Relaxed structures: I4/mmm TiAl3(001) on Pnnm CrB4(101)

2 cells of TiAl3(001) on 1 of CrB4(101), with [1-10] along [010]; the film is strained by +1.9% and +1.0% in the plane and −0.6% along its normal. The learned potential PET-MAD placed the film on the substrate, for up to three pairs of terminations. DFT then relaxed up to 6 Å on each side of the interface, with the rest of the substrate held and the rest of the film rigid, and the same atoms of each slab alone.

The interface (18 Al, 40 B, 10 Cr and 6 Ti atoms), relaxed in r2SCAN+rVV10:
74
Lattice="5.4516 0 0 0 5.4993 0 0 0 35.84" pbc="T T F"
B 4.511 2.125 6.596
B 3.671 4.875 6.598
B 0.681 2.382 6.763
B 2.052 5.134 6.765
Cr 0 0.33 7.076
Cr 2.732 3.079 7.073
B 3.453 0.982 7.279
B 4.728 3.733 7.278
B 1.755 1.247 7.443
B 0.976 3.998 7.445
B 4.465 0.709 8.845
B 3.715 3.457 8.844
B 0.707 1 9.015
B 2.022 3.751 9.016
Cr 2.728 1.657 9.429
Cr 5.451 4.406 9.43
B 4.739 2.298 9.81
B 3.438 5.049 9.81
B 0.983 2.567 9.96
B 1.743 5.315 9.959
B 3.708 2.036 11.28
B 4.47 4.786 11.28
B 2.009 2.287 11.432
B 0.717 5.036 11.432
Cr 2.726 0.194 11.829
Cr 0 2.944 11.829
B 4.734 0.851 12.226
B 3.443 3.601 12.226
B 0.982 1.102 12.378
B 1.744 3.852 12.378
B 3.7 0.579 13.717
B 4.477 3.329 13.717
B 1.994 0.795 13.847
B 0.732 3.545 13.847
Cr 0.003 1.478 14.276
Cr 2.723 4.228 14.276
B 3.473 2.154 14.662
B 4.704 4.904 14.662
B 1.771 2.368 14.785
B 0.955 5.118 14.785
B 4.523 1.903 16.193
B 3.654 4.652 16.193
B 0.812 2.001 16.267
B 1.913 4.751 16.267
Cr 0.001 0.002 16.641
Cr 2.724 2.752 16.642
B 3.533 0.802 17.144
B 4.643 3.551 17.143
B 1.819 0.886 17.235
B 0.906 3.635 17.235
Ti 5.418 1.811 18.602
Ti 2.754 4.561 18.602
Al 2.709 1.793 19.083
Al 0.013 4.543 19.082
Al 1.355 0.43 20.973
Al 4.089 0.434 20.965
Al 1.365 3.18 20.973
Al 4.083 3.184 20.965
Ti 2.721 1.803 23.021
Ti 5.45 4.553 23.021
Al 5.447 1.804 23.065
Al 2.724 4.554 23.065
Al 1.361 0.43 25.145
Al 4.084 0.431 25.146
Al 1.359 3.18 25.146
Al 4.087 3.18 25.145
Al 2.72 1.805 27.216
Al 5.446 4.555 27.216
Ti 5.448 1.803 27.284
Ti 2.722 4.553 27.284
Al 1.359 0.433 29.297
Al 4.085 0.43 29.295
Al 1.359 3.18 29.295
Al 4.085 3.183 29.297

The strained slab of I4/mmm TiAl3(001) alone (18 Al and 6 Ti atoms), relaxed in r2SCAN+rVV10:
24
Lattice="5.4516 0 0 0 5.4993 0 0 0 24" pbc="T T F"
Al 2.721 1.833 6.739
Al 5.446 4.582 6.74
Ti 5.447 1.832 6.799
Ti 2.72 4.583 6.799
Al 1.357 0.458 8.884
Al 4.083 0.458 8.886
Al 1.358 3.208 8.885
Al 4.083 3.207 8.884
Ti 2.721 1.833 11.032
Al 5.447 1.833 10.971
Al 2.721 4.582 10.971
Ti 5.446 4.582 11.032
Al 1.359 0.458 13.126
Al 4.083 0.458 13.128
Al 1.357 3.208 13.128
Al 4.085 3.208 13.126
Al 2.719 1.833 15.197
Al 5.444 4.582 15.197
Ti 5.446 1.831 15.265
Ti 2.721 4.581 15.265
Al 1.357 0.461 17.279
Al 4.083 0.458 17.277
Al 1.357 3.208 17.277
Al 4.083 3.211 17.279

The interface (18 Al, 40 B, 10 Cr and 6 Ti atoms), relaxed in r2SCAN+rVV10:
74
Lattice="5.4516 0 0 0 5.4993 0 0 0 38.4" pbc="T T F"
B 4.511 2.125 7.68
B 3.671 4.875 7.683
B 0.681 2.382 7.847
B 2.052 5.134 7.849
Cr 0 0.33 8.16
Cr 2.732 3.079 8.157
B 3.453 0.982 8.363
B 4.728 3.733 8.362
B 1.755 1.247 8.527
B 0.976 3.998 8.529
B 4.465 0.709 9.929
B 3.715 3.457 9.928
B 0.707 1 10.098
B 2.022 3.751 10.1
Cr 2.728 1.657 10.513
Cr 5.451 4.406 10.514
B 4.739 2.298 10.894
B 3.438 5.049 10.894
B 0.983 2.567 11.044
B 1.743 5.315 11.043
B 3.708 2.036 12.364
B 4.47 4.786 12.364
B 2.009 2.287 12.515
B 0.717 5.036 12.515
Cr 2.726 0.194 12.913
Cr 0 2.944 12.913
B 4.734 0.851 13.31
B 3.443 3.601 13.31
B 0.982 1.102 13.462
B 1.744 3.852 13.462
B 3.71 0.562 14.798
B 4.468 3.312 14.798
B 2.012 0.819 14.947
B 0.715 3.568 14.947
Cr 0 1.472 15.346
Cr 2.726 4.221 15.346
B 3.436 2.132 15.731
B 4.742 4.882 15.731
B 1.737 2.397 15.888
B 0.99 5.147 15.888
B 4.466 1.843 17.247
B 3.712 4.593 17.248
B 0.71 2.107 17.395
B 2.017 4.856 17.395
Cr 5.448 0.044 17.767
Cr 2.732 2.794 17.767
B 3.425 0.676 18.079
B 4.755 3.425 18.076
B 1.778 0.964 18.243
B 0.95 3.713 18.248
Al 1.289 0.175 20.243
Al 4.066 0.273 20.215
Al 1.454 2.925 20.244
Al 4.13 3.023 20.215
Ti 0.002 1.632 22.186
Ti 2.743 4.381 22.186
Al 2.736 1.625 22.288
Al 0.009 4.375 22.287
Al 1.373 0.247 24.333
Al 4.099 0.239 24.333
Al 1.373 2.997 24.333
Al 4.098 2.989 24.333
Ti 2.736 1.619 26.423
Ti 0.011 4.369 26.423
Al 0.008 1.62 26.488
Al 2.734 4.37 26.488
Al 1.369 0.246 28.62
Al 4.098 0.245 28.619
Al 1.372 2.994 28.619
Al 4.095 2.995 28.62
Ti 0.006 1.619 30.653
Ti 2.732 4.369 30.653
Al 2.731 1.619 30.762
Al 0.005 4.368 30.762

The strained slab of I4/mmm TiAl3(001) alone (18 Al and 6 Ti atoms), relaxed in r2SCAN+rVV10:
24
Lattice="5.4516 0 0 0 5.4993 0 0 0 24" pbc="T T F"
Al 1.38 0.251 6.731
Al 4.106 0.251 6.732
Al 1.38 3 6.732
Al 4.106 3.001 6.731
Ti 0.017 1.626 8.701
Ti 2.743 4.375 8.701
Al 2.743 1.626 8.82
Al 0.017 4.375 8.82
Al 1.379 0.251 10.853
Al 4.104 0.251 10.853
Al 1.379 3.001 10.853
Al 4.104 3 10.853
Ti 2.741 1.625 12.945
Ti 0.016 4.375 12.945
Al 0.013 1.626 13.01
Al 2.739 4.376 13.01
Al 1.375 0.251 15.141
Al 4.103 0.251 15.141
Al 1.377 3 15.141
Al 4.1 3.001 15.141
Ti 0.011 1.625 17.175
Ti 2.737 4.374 17.175
Al 2.736 1.625 17.283
Al 0.011 4.374 17.283
